Relaxed structures: Pnna GeAsSe(001) on I23 Bi12GeO20(100)

2 cells of GeAsSe(001) on 1 of Bi12GeO20(100), with [100] along [001]; the film is strained by −0.7% and −0.8% in the plane and +0.9% along its normal. The learned potential PET-MAD placed the film on the substrate, for up to three pairs of terminations. DFT then relaxed up to 6 Å on each side of the interface, with the rest of the substrate held and the rest of the film rigid, and the same atoms of each slab alone.

The interface (32 As, 48 Bi, 36 Ge, 80 O and 32 Se atoms), relaxed in r2SCAN+rVV10:
228
Lattice="10.1127 0 0 0 10.1127 0 0 0 57.6" pbc="T T F"
O 8.972 1.001 7.197
O 1.145 9.11 7.201
Ge 0.001 0 8.036
Bi 8.149 2.859 8.034
Bi 1.971 7.251 8.029
O 6.221 2.245 8.092
O 3.896 7.87 8.098
Bi 1.538 3.21 8.416
Bi 8.581 6.895 8.415
O 3.36 2.311 8.601
O 6.755 7.786 8.601
O 0.919 1.095 9.107
O 9.195 9.016 9.105
O 7.653 5.002 9.264
O 2.462 5.104 9.262
Bi 6.803 0.087 9.726
Bi 4.951 3.212 9.677
Bi 5.166 6.891 9.68
Bi 3.314 10.018 9.728
O 8.195 2.045 10.011
O 1.918 8.063 10.008
O 0.509 3.506 10.349
O 9.601 6.607 10.35
O 5.13 1.319 10.596
O 4.985 8.787 10.597
Bi 9.955 1.7 11.277
O 3.253 3.267 11.301
Bi 2.003 4.959 11.322
Bi 8.112 5.151 11.325
O 6.859 6.84 11.304
Bi 0.159 8.413 11.276
O 2.491 0.169 11.678
O 7.625 9.943 11.677
O 6.146 4.064 12.087
O 3.967 6.046 12.084
Bi 3.286 1.825 12.926
Bi 6.827 8.288 12.926
O 8.764 2.557 12.956
O 1.349 7.556 12.956
Ge 5.056 5.056 13.078
Bi 6.827 1.825 13.231
O 1.349 2.557 13.201
O 8.764 7.556 13.201
Bi 3.286 8.288 13.231
O 4.033 4.033 14.101
O 6.079 6.079 14.101
O 7.613 0.123 14.427
O 2.5 9.99 14.427
Bi 8.288 4.904 14.849
Bi 1.825 5.208 14.849
Bi 0.152 1.771 14.904
Bi 9.961 8.342 14.904
O 7.036 3.077 15.058
O 3.077 7.036 15.058
O 4.934 1.349 15.578
O 9.99 3.708 15.635
O 0.123 6.405 15.635
O 5.179 8.764 15.578
O 1.98 1.98 16.155
O 8.133 8.133 16.155
Bi 5.208 3.286 16.31
Bi 4.904 6.827 16.31
Bi 3.231 0.152 16.364
Bi 6.881 9.961 16.364
O 2.557 4.934 16.786
O 7.556 5.179 16.786
O 9.09 1.023 17.112
O 1.023 9.09 17.112
O 6.405 2.5 18.012
Bi 1.771 3.231 17.983
Bi 8.342 6.881 17.983
O 3.708 7.613 18.012
Ge 0 0 18.135
O 3.708 2.5 18.257
Bi 8.342 3.231 18.287
Bi 1.771 6.881 18.287
O 6.405 7.613 18.257
O 1.023 1.023 19.158
O 9.09 9.09 19.158
O 7.556 4.934 19.483
O 2.557 5.179 19.483
Bi 6.881 0.152 19.905
Bi 3.231 9.961 19.905
Bi 4.904 3.286 19.96
Bi 5.208 6.827 19.96
O 8.133 1.98 20.114
O 1.98 8.133 20.114
O 0.123 3.708 20.635
O 9.99 6.405 20.635
O 5.179 1.349 20.691
O 4.934 8.764 20.691
O 3.077 3.077 21.212
O 7.036 7.036 21.212
Bi 9.961 1.771 21.366
Bi 1.825 4.904 21.421
Bi 8.288 5.208 21.421
Bi 0.152 8.342 21.366
O 2.482 0.149 21.814
O 7.634 9.956 21.812
O 6.122 4.13 22.216
O 3.991 6 22.229
Bi 3.248 1.768 23.037
Bi 6.871 8.348 23.04
O 8.789 2.544 23.054
O 1.328 7.573 23.061
Ge 5.049 5.05 23.246
Bi 6.846 1.893 23.297
O 1.302 2.537 23.26
O 8.816 7.577 23.268
Bi 3.263 8.245 23.311
O 4.21 3.936 24.346
O 5.878 6.131 24.395
O 7.55 0.154 24.457
O 2.54 9.979 24.465
Bi 0.283 1.896 25.04
O 6.982 3.081 25.087
O 3.126 7.053 25.121
Bi 9.821 8.202 25.066
Bi 8.238 4.982 25.336
Bi 1.912 5.117 25.328
O 5.098 8.85 25.778
O 5.006 1.294 25.917
O 2.221 2.145 25.911
O 9.971 3.735 25.852
O 0.175 6.374 25.9
O 7.87 7.965 25.913
Bi 5.22 3.415 26.313
Bi 4.899 6.756 26.297
Bi 3.202 0.309 26.398
Bi 6.878 9.823 26.382
O 3.222 5.097 26.928
O 7.025 4.937 26.991
Se 10.076 9.558 28.938
Se 8.157 2.601 28.952
Se 3.264 2.564 29.113
As 0.725 5.206 29.134
Se 4.958 9.455 29.247
As 2.479 6.935 29.251
As 7.411 6.904 29.267
As 5.666 5.191 29.382
Ge 9.101 1.009 30.422
Ge 4.079 1.008 30.676
Ge 6.826 3.517 30.718
Ge 1.743 3.574 30.658
Ge 1.346 8.59 30.652
Ge 9.174 6.031 30.77
Ge 6.432 8.487 30.868
Ge 4.05 6.083 30.993
As 0.612 1.905 32.048
As 7.557 0.126 32.145
As 2.33 0.146 32.161
As 5.801 1.858 32.204
Se 8.307 4.46 32.31
Se 9.999 7.657 32.275
Se 3.043 4.503 32.413
Se 4.948 7.644 32.522
Se 0.606 4.52 35.039
Se 5.662 4.52 35.039
Se 2.441 7.634 35.042
Se 7.498 7.634 35.042
As 4.923 0.141 35.272
As 9.98 0.141 35.272
As 3.183 1.899 35.263
As 8.239 1.899 35.263
Ge 1.52 6.079 36.55
Ge 6.576 6.079 36.55
Ge 4.279 3.555 36.704
Ge 9.335 3.555 36.704
Ge 3.816 8.608 36.712
Ge 8.872 8.608 36.712
Ge 1.524 1.031 36.867
Ge 6.581 1.031 36.867
As 3.186 5.198 38.159
As 8.242 5.198 38.159
As 4.915 6.967 38.156
As 9.972 6.967 38.156
Se 0.645 2.614 38.369
Se 5.701 2.614 38.369
Se 2.398 9.561 38.372
Se 7.455 9.561 38.372
Se 3.172 2.618 41.019
Se 8.228 2.618 41.019
Se 4.931 9.564 41.019
Se 9.987 9.564 41.019
As 0.657 5.199 41.222
As 5.713 5.199 41.222
As 2.39 6.967 41.231
As 7.447 6.967 41.231
Ge 4.045 1.031 42.52
Ge 9.101 1.031 42.52
Ge 1.749 3.563 42.682
Ge 6.805 3.563 42.682
Ge 1.29 8.606 42.68
Ge 6.346 8.606 42.68
Ge 4.053 6.081 42.834
Ge 9.11 6.081 42.834
As 2.39 0.145 44.119
As 7.446 0.145 44.119
As 0.652 1.905 44.118
As 5.709 1.905 44.118
Se 3.131 4.529 44.349
Se 8.187 4.529 44.349
Se 4.969 7.633 44.348
Se 10.025 7.633 44.348
Se 0.632 4.49 47
Se 5.688 4.49 47
Se 2.421 7.672 47.008
Se 7.477 7.672 47.008
As 4.93 0.14 47.278
As 9.986 0.14 47.278
As 3.186 1.89 47.269
As 8.242 1.89 47.269
Ge 1.526 6.078 48.485
Ge 6.582 6.078 48.485
Ge 4.29 3.555 48.678
Ge 9.346 3.555 48.678
Ge 3.819 8.599 48.693
Ge 8.876 8.599 48.693
Ge 1.53 1.024 48.876
Ge 6.587 1.024 48.876
As 3.178 5.211 50.099
As 8.234 5.211 50.099
As 4.928 6.938 50.102
As 9.984 6.938 50.102
Se 0.608 2.594 50.364
Se 5.664 2.594 50.364
Se 2.443 9.569 50.372
Se 7.499 9.569 50.372

The strained slab of Pnna GeAsSe(001) alone (32 As, 32 Ge and 32 Se atoms), relaxed in r2SCAN+rVV10:
96
Lattice="10.1127 0 0 0 10.1127 0 0 0 34.56" pbc="T T F"
Se 3.153 2.591 6.61
Se 8.21 2.59 6.61
Se 4.989 9.533 6.61
Se 10.046 9.532 6.609
As 0.665 5.201 6.875
As 5.722 5.2 6.875
As 2.421 6.922 6.876
As 7.476 6.922 6.876
Ge 4.072 1.006 8.088
Ge 9.129 1.005 8.087
Ge 1.763 3.537 8.287
Ge 6.82 3.536 8.287
Ge 1.323 8.586 8.287
Ge 6.38 8.587 8.287
Ge 4.072 6.062 8.491
Ge 9.127 6.061 8.491
As 2.42 0.141 9.701
As 7.476 0.141 9.701
As 0.669 1.869 9.701
As 5.724 1.869 9.702
Se 3.163 4.469 9.966
Se 8.219 4.468 9.966
Se 4.983 7.654 9.966
Se 10.038 7.653 9.966
Se 0.634 4.492 12.624
Se 5.691 4.492 12.624
Se 2.469 7.606 12.627
Se 7.526 7.606 12.627
As 3.211 1.872 12.848
As 8.267 1.872 12.848
As 4.952 0.113 12.858
As 10.008 0.113 12.858
Ge 1.548 6.051 14.136
Ge 6.604 6.051 14.136
Ge 4.307 3.527 14.29
Ge 9.363 3.527 14.29
Ge 3.844 8.58 14.297
Ge 8.9 8.58 14.297
Ge 1.553 1.003 14.453
Ge 6.609 1.003 14.453
As 3.214 5.171 15.745
As 8.271 5.171 15.745
As 4.944 6.939 15.741
As 10 6.939 15.741
Se 0.673 2.587 15.954
Se 5.729 2.587 15.954
Se 2.427 9.533 15.957
Se 7.483 9.533 15.957
Se 3.2 2.59 18.605
Se 8.256 2.59 18.605
Se 4.959 9.536 18.605
Se 10.016 9.536 18.605
As 0.685 5.171 18.808
As 5.741 5.171 18.808
As 2.418 6.939 18.817
As 7.475 6.939 18.817
Ge 4.073 1.003 20.106
Ge 9.129 1.003 20.106
Ge 1.777 3.535 20.268
Ge 6.833 3.535 20.268
Ge 1.318 8.578 20.265
Ge 6.374 8.578 20.265
Ge 4.081 6.053 20.419
Ge 9.138 6.053 20.419
As 2.418 0.117 21.705
As 7.474 0.117 21.705
As 0.68 1.877 21.703
As 5.737 1.877 21.703
Se 3.159 4.501 21.934
Se 8.215 4.501 21.934
Se 4.997 7.605 21.934
Se 10.053 7.605 21.934
Se 0.66 4.463 24.585
Se 5.716 4.463 24.585
Se 2.449 7.644 24.594
Se 7.505 7.644 24.594
As 4.958 0.112 24.864
As 10.015 0.112 24.864
As 3.214 1.862 24.854
As 8.271 1.862 24.854
Ge 1.554 6.05 26.07
Ge 6.611 6.05 26.07
Ge 4.318 3.527 26.264
Ge 9.375 3.527 26.264
Ge 3.848 8.571 26.278
Ge 8.904 8.571 26.278
Ge 1.559 0.996 26.462
Ge 6.615 0.996 26.462
As 3.206 5.183 27.684
As 8.262 5.183 27.684
As 4.956 6.91 27.688
As 10.012 6.91 27.688
Se 0.636 2.566 27.949
Se 5.692 2.566 27.949
Se 2.471 9.541 27.957
Se 7.527 9.541 27.957

The interface (32 As, 48 Bi, 36 Ge, 80 O and 32 Se atoms), relaxed in r2SCAN+rVV10:
228
Lattice="10.1127 0 0 0 10.1127 0 0 0 56" pbc="T T F"
O 3.458 5.045 6.507
O 6.66 5.066 6.51
Bi 6.849 0.262 7.009
Bi 5 3.392 6.964
Bi 5.116 6.715 6.964
Bi 3.261 9.844 7.012
O 7.903 2.098 7.333
O 2.202 8.006 7.328
O 0.222 3.726 7.464
O 9.889 6.387 7.464
O 5.136 1.267 7.654
O 4.972 8.838 7.66
Bi 1.959 4.95 8.01
Bi 8.158 5.164 8.016
O 3.146 3.088 8.211
O 6.968 7.024 8.216
Bi 9.818 1.906 8.276
Bi 0.289 8.207 8.277
O 2.481 0.173 8.878
O 7.629 9.938 8.877
O 5.867 3.922 8.976
O 4.243 6.187 8.974
Bi 3.268 1.909 10.01
O 1.318 7.559 10.048
Bi 6.843 8.205 10.01
O 8.792 2.553 10.05
Ge 5.055 5.056 10.073
Bi 6.854 1.759 10.313
O 1.328 2.568 10.296
O 8.782 7.541 10.3
Bi 3.256 8.353 10.313
O 3.977 4.139 11.102
O 6.13 5.974 11.106
O 7.649 0.158 11.537
O 2.467 9.956 11.534
Bi 8.288 4.904 11.92
Bi 1.825 5.208 11.92
Bi 0.152 1.771 11.974
Bi 9.961 8.342 11.974
O 7.036 3.077 12.129
O 3.077 7.036 12.129
O 4.934 1.349 12.649
O 5.179 8.764 12.649
O 9.99 3.708 12.706
O 0.123 6.405 12.706
O 1.98 1.98 13.226
O 8.133 8.133 13.226
Bi 3.231 0.152 13.435
Bi 5.208 3.286 13.38
Bi 4.904 6.827 13.38
Bi 6.881 9.961 13.435
O 2.557 4.934 13.857
O 7.556 5.179 13.857
O 9.09 1.023 14.182
O 1.023 9.09 14.182
O 6.405 2.5 15.083
Bi 1.771 3.231 15.053
Bi 8.342 6.881 15.053
O 3.708 7.613 15.083
Ge 0 0 15.206
O 3.708 2.5 15.328
O 6.405 7.613 15.328
Bi 8.342 3.231 15.358
Bi 1.771 6.881 15.358
O 1.023 1.023 16.229
O 9.09 9.09 16.229
O 7.556 4.934 16.554
O 2.557 5.179 16.554
Bi 6.881 0.152 16.976
Bi 4.904 3.286 17.031
Bi 5.208 6.827 17.031
Bi 3.231 9.961 16.976
O 8.133 1.98 17.185
O 1.98 8.133 17.185
O 0.123 3.708 17.705
O 9.99 6.405 17.705
O 5.179 1.349 17.762
O 4.934 8.764 17.762
O 3.077 3.077 18.282
O 7.036 7.036 18.282
Bi 9.961 1.771 18.437
Bi 0.152 8.342 18.437
Bi 1.825 4.904 18.491
Bi 8.288 5.208 18.491
O 2.5 0.123 18.913
O 7.613 9.99 18.913
O 6.079 4.033 19.239
O 4.033 6.079 19.239
Bi 3.286 1.825 20.11
O 8.764 2.557 20.139
O 1.349 7.556 20.139
Bi 6.827 8.288 20.11
Ge 5.056 5.056 20.262
Bi 6.827 1.825 20.414
O 1.349 2.557 20.384
O 8.764 7.556 20.384
Bi 3.286 8.288 20.414
O 3.965 4.071 21.26
O 6.149 6.04 21.262
O 7.614 0.171 21.667
O 2.5 9.93 21.672
Bi 8.105 4.957 22.012
Bi 2.011 5.162 22.003
Bi 0.153 1.719 22.053
O 6.89 3.245 22.061
O 3.236 6.867 22.053
Bi 9.96 8.4 22.054
O 4.992 1.328 22.787
O 5.126 8.794 22.756
O 9.631 3.524 23.005
O 0.497 6.598 22.998
O 1.961 2.039 23.268
O 8.185 8.072 23.311
Bi 3.305 0.089 23.611
Bi 6.794 10.023 23.605
Bi 5.171 3.229 23.69
Bi 4.944 6.893 23.668
O 2.503 5.035 24.056
O 7.63 5.097 24.07
O 9.241 1.134 24.25
O 0.925 9.003 24.209
O 6.745 2.336 24.797
O 3.375 7.79 24.772
Bi 8.567 3.238 24.944
Bi 1.553 6.899 24.934
Bi 1.923 2.919 25.222
O 6.219 7.857 25.234
Ge 0.04 0.006 25.285
O 3.871 2.364 25.293
Bi 8.153 7.237 25.279
O 1.263 0.951 26.093
O 8.989 9.131 26.12
Se 4.758 5.47 28.096
Se 6.625 8.618 28.138
Se 9.871 5.405 28.179
Se 1.513 8.644 28.18
As 4.076 1.078 28.351
As 9.136 1.094 28.422
As 7.378 2.815 28.437
As 2.334 2.803 28.475
Ge 5.7 7.033 29.599
Ge 0.669 7.023 29.654
Ge 3.438 4.496 29.823
Ge 8.021 9.539 29.823
Ge 2.987 9.557 29.815
Ge 8.456 4.461 29.865
Ge 5.695 1.934 30.009
Ge 0.653 1.947 30.058
As 2.329 6.143 31.25
As 7.344 6.152 31.228
As 4.068 7.884 31.235
As 9.107 7.87 31.247
Se 1.603 0.366 31.518
Se 6.634 0.38 31.507
Se 4.859 3.571 31.483
Se 9.891 3.568 31.529
Se 4.128 0.411 34.149
Se 9.184 0.411 34.149
Se 2.293 3.525 34.153
Se 7.349 3.525 34.153
As 4.867 6.145 34.383
As 9.923 6.145 34.383
As 1.552 7.904 34.373
As 6.608 7.904 34.373
Ge 3.215 1.97 35.661
Ge 8.271 1.97 35.661
Ge 0.918 4.499 35.823
Ge 5.975 4.499 35.823
Ge 0.456 9.559 35.815
Ge 5.512 9.559 35.815
Ge 3.21 7.035 35.978
Ge 8.266 7.035 35.978
As 1.548 1.09 37.27
As 6.604 1.09 37.27
As 4.875 2.858 37.267
As 9.931 2.858 37.267
Se 2.336 5.452 37.483
Se 7.392 5.452 37.483
Se 4.089 8.618 37.48
Se 9.146 8.618 37.48
Se 4.86 5.455 40.13
Se 9.916 5.455 40.13
Se 1.563 8.622 40.13
Se 6.619 8.622 40.13
As 4.078 1.09 40.333
As 9.134 1.09 40.333
As 2.344 2.858 40.342
As 7.4 2.858 40.342
Ge 0.69 7.035 41.631
Ge 5.746 7.035 41.631
Ge 3.445 4.497 41.79
Ge 8.501 4.497 41.79
Ge 2.986 9.567 41.793
Ge 8.042 9.567 41.793
Ge 0.681 1.972 41.945
Ge 5.737 1.972 41.945
As 2.345 6.149 43.23
As 7.401 6.149 43.23
As 4.082 7.909 43.229
As 9.138 7.909 43.229
Se 1.604 0.42 43.459
Se 6.66 0.42 43.459
Se 4.822 3.524 43.459
Se 9.878 3.524 43.459
Se 4.102 0.382 46.111
Se 9.159 0.382 46.111
Se 2.314 3.563 46.119
Se 7.37 3.563 46.119
As 4.861 6.144 46.389
As 9.917 6.144 46.389
As 1.548 7.894 46.38
As 6.605 7.894 46.38
Ge 3.208 1.97 47.596
Ge 8.264 1.97 47.596
Ge 0.915 4.49 47.804
Ge 5.971 4.49 47.804
Ge 0.444 9.559 47.789
Ge 5.501 9.559 47.789
Ge 3.204 7.028 47.987
Ge 8.26 7.028 47.987
As 1.556 1.102 49.21
As 6.613 1.102 49.21
As 4.863 2.829 49.213
As 9.919 2.829 49.213
Se 2.292 5.46 49.483
Se 7.348 5.46 49.483
Se 4.127 8.598 49.475
Se 9.183 8.598 49.475
